Relaxed surfaces of MgNi4Pt (F-43m)

Miller indices refer to the conventional cell with roughly a = 6.7 Å. A slab's termination, or an adsorbate's site, needn't be the most stable one. Unless it was free, the lattice is the bulk crystal's, which may come from another functional.

A (111) slab (3 Mg, 12 Ni and 3 Pt atoms, net moment 7.6 μB), relaxed in r2SCAN with the first 6 atoms held:
18
Lattice="4.7094 0 0 -2.3547 4.0785 0 0 0 24.4108" pbc="T T F"
Ni 2.355 0.008 11.005
Ni 1.184 2.035 11.005
Ni 3.525 2.035 11.005
Pt 0 0 12.444
Ni 2.355 1.359 12.916
Mg 0 2.719 13.406
Ni 0 1.347 7.224
Ni -1.188 3.405 7.224
Ni 1.188 3.405 7.224
Pt 2.355 1.359 8.396
Ni 0 2.719 9.084
Mg 0 0 9.592
Ni 1.167 0.673 14.856
Ni 3.543 0.673 14.856
Ni 2.355 2.731 14.856
Pt 0 2.719 16.22
Ni 0 0 16.776
Mg 2.355 1.359 17.128

A (110) slab (5 Mg, 20 Ni and 5 Pt atoms, net moment 12.7 μB), relaxed in r2SCAN:
30
Lattice="4.7094 0 0 0 6.6601 0 0 0 26.0793" pbc="T T F"
Ni 0 2.385 7.287
Mg 0 0.006 8.371
Ni 1.183 4.135 8.395
Ni 3.527 4.135 8.395
Pt 2.355 1.791 8.47
Ni 2.355 5.905 9.384
Ni 0 2.519 9.535
Ni 1.181 0.814 10.704
Ni 3.529 0.814 10.704
Mg 2.355 3.343 10.739
Pt 0 4.995 10.666
Ni 2.355 5.804 11.815
Ni 0 2.496 11.879
Pt 2.355 1.641 13.04
Ni 1.167 4.168 13.04
Ni 3.543 4.168 13.04
Mg 0 6.643 13.04
Ni 0 2.496 14.2
Ni 2.355 5.804 14.265
Mg 2.355 3.343 15.341
Ni 1.181 0.814 15.376
Ni 3.529 0.814 15.376
Pt 0 4.995 15.413
Ni 0 2.519 16.544
Ni 2.355 5.905 16.696
Pt 2.355 1.791 17.61
Mg 0 0.006 17.709
Ni 1.183 4.135 17.684
Ni 3.527 4.135 17.684
Ni 0 2.385 18.793

A (311) slab (6 Mg, 24 Ni and 6 Pt atoms, net moment 15.8 μB), relaxed in r2SCAN with the first 12 atoms held:
36
Lattice="4.7094 0 0 -2.3547 7.8097 0 0 0 25.6171" pbc="T T F"
Ni 2.355 0.719 11.176
Mg 0 4.26 11.931
Ni 2.355 2.836 12.174
Ni -1.184 6.743 12.186
Ni 1.184 6.743 12.186
Pt 0 1.42 12.433
Ni 2.355 4.978 13.184
Mg 2.355 0.71 13.939
Ni 1.17 3.193 14.194
Ni 3.539 3.193 14.194
Ni 2.355 7.095 14.182
Pt 0 5.68 14.441
Ni 0 0.04 7.258
Mg 2.355 3.512 7.983
Ni 0 2.032 8.214
Ni -1.188 6.107 8.206
Ni 1.188 6.107 8.206
Pt 2.355 0.701 8.413
Ni 0 4.261 9.087
Mg 0 0 9.974
Ni 1.182 2.49 10.157
Ni 3.527 2.49 10.157
Ni 0 6.367 10.179
Pt 2.355 4.964 10.399
Ni 0 1.433 15.182
Mg 2.355 4.947 15.872
Ni 0 3.565 16.188
Ni -1.144 7.475 16.211
Ni 1.144 7.475 16.211
Pt 2.355 2.146 16.564
Ni 0 5.67 17.407
Mg 0 1.408 17.906
Pt 2.355 6.323 18.136
Ni 2.355 0.022 18.226
Ni 1.212 3.874 18.18
Ni 3.497 3.874 18.18

A (100) slab (4 Mg, 16 Ni and 4 Pt atoms, net moment 10.2 μB), relaxed in r2SCAN with the first 9 atoms held:
24
Lattice="4.7094 0 0 0 4.7094 0 0 0 26.8128" pbc="T T F"
Ni 0 1.17 11.318
Ni 0 3.539 11.318
Pt 2.355 0 12.155
Ni 1.184 2.355 12.993
Ni 3.525 2.355 12.993
Mg 0 0 13.82
Ni 2.355 1.184 14.648
Ni 2.355 3.525 14.648
Pt 0 2.355 15.485
Mg 0 0 7.349
Ni 2.355 1.231 8.036
Ni 2.355 3.479 8.036
Pt 0 2.355 8.78
Ni 1.185 0 9.652
Ni 3.525 0 9.652
Mg 2.355 2.355 10.52
Ni 1.162 0 16.322
Ni 3.548 0 16.322
Mg 2.355 2.355 17.124
Ni 0 1.145 18.064
Ni 0 3.565 18.064
Pt 2.355 0 18.692
Ni 1.223 2.355 19.609
Ni 3.487 2.355 19.609

A (331) slab (7 Mg, 28 Ni and 7 Pt atoms, net moment 18.2 μB), relaxed in r2SCAN with the first 18 atoms held:
42
Lattice="4.7094 0 0 2.3547 10.264 0 0 0 25.7657" pbc="T T F"
Ni 1.184 1.346 10.975
Ni 3.525 1.346 10.975
Ni 2.355 6.486 10.966
Pt 2.355 9.184 11.547
Ni 4.709 3.248 11.744
Mg 4.709 7.563 11.929
Ni 2.355 0.003 12.494
Ni 3.539 5.127 12.503
Ni 5.88 5.127 12.503
Pt 2.355 2.701 13.075
Ni 2.355 7.029 13.272
Mg 4.709 1.08 13.457
Ni 4.709 3.785 14.022
Ni 3.525 8.909 14.031
Ni 5.894 8.909 14.031
Pt 4.709 6.483 14.603
Ni 2.355 0.547 14.8
Mg 2.355 4.862 14.985
Ni 4.709 2.092 7.288
Ni 1.191 4.021 7.973
Ni 3.519 4.021 7.973
Pt 2.355 1.762 8.578
Ni 2.355 5.917 8.723
Mg 4.709 0.028 8.93
Ni 4.709 2.741 9.474
Ni 3.548 7.838 9.52
Ni 5.87 7.838 9.52
Pt 4.709 5.493 9.84
Ni 4.709 9.776 10.105
Mg 2.355 3.807 10.449
Ni 1.19 2.417 15.547
Ni 3.519 2.417 15.547
Ni 2.355 7.659 15.667
Pt 4.709 0.042 16.039
Ni 4.709 4.35 16.282
Mg 4.709 8.674 16.515
Ni 2.355 1.076 17.073
Ni 3.527 6.164 17.054
Ni 5.892 6.164 17.054
Pt 2.355 3.831 17.53
Mg 4.709 2.134 17.881
Ni 4.709 4.663 18.511

A (211) slab (8 Mg, 32 Ni and 8 Pt atoms, net moment 21.3 μB), relaxed in r2SCAN with the first 18 atoms held:
48
Lattice="4.7094 0 0 0 11.5357 0 0 0 24.5121" pbc="T T F"
Ni 2.355 10.091 10.546
Mg 0 0 10.555
Ni 0 4.335 10.555
Pt 0 8.652 10.555
Ni 1.184 2.4 11.238
Ni 3.525 2.4 11.238
Ni 2.355 0.489 11.914
Pt 2.355 4.807 11.914
Ni 0 6.246 11.906
Mg 2.355 7.69 11.914
Ni 1.17 10.091 12.598
Ni 3.539 10.091 12.598
Pt 0 0.961 13.274
Ni 2.355 2.4 13.265
Mg 0 3.845 13.274
Ni 0 8.18 13.274
Ni 1.184 6.246 13.957
Ni 3.525 6.246 13.957
Ni 1.194 2.696 7.267
Ni 3.515 2.696 7.267
Ni 0 0.596 7.799
Ni 2.355 5.908 7.812
Mg 0 7.629 7.899
Pt 0 4.82 8.01
Ni 1.153 10.172 8.543
Ni 3.557 10.172 8.543
Pt 2.355 0.932 8.964
Ni 2.355 8.165 9.051
Ni 0 2.354 9.219
Mg 2.355 3.814 9.337
Ni 1.19 6.275 9.86
Ni 3.519 6.275 9.86
Ni 2.355 4.327 14.609
Ni 0 10.122 14.64
Mg 2.355 11.512 14.552
Pt 2.355 8.649 14.689
Ni 1.146 2.384 15.303
Ni 3.564 2.384 15.303
Pt 0 4.776 15.896
Ni 2.355 6.187 16.03
Mg 0 7.612 16.005
Ni 0 0.471 16.213
Ni 1.201 10.062 16.67
Ni 3.509 10.062 16.67
Pt 2.355 0.924 17.014
Mg 2.355 3.841 17.205
Ni 2.355 8.122 17.224
Ni 0 2.48 17.339
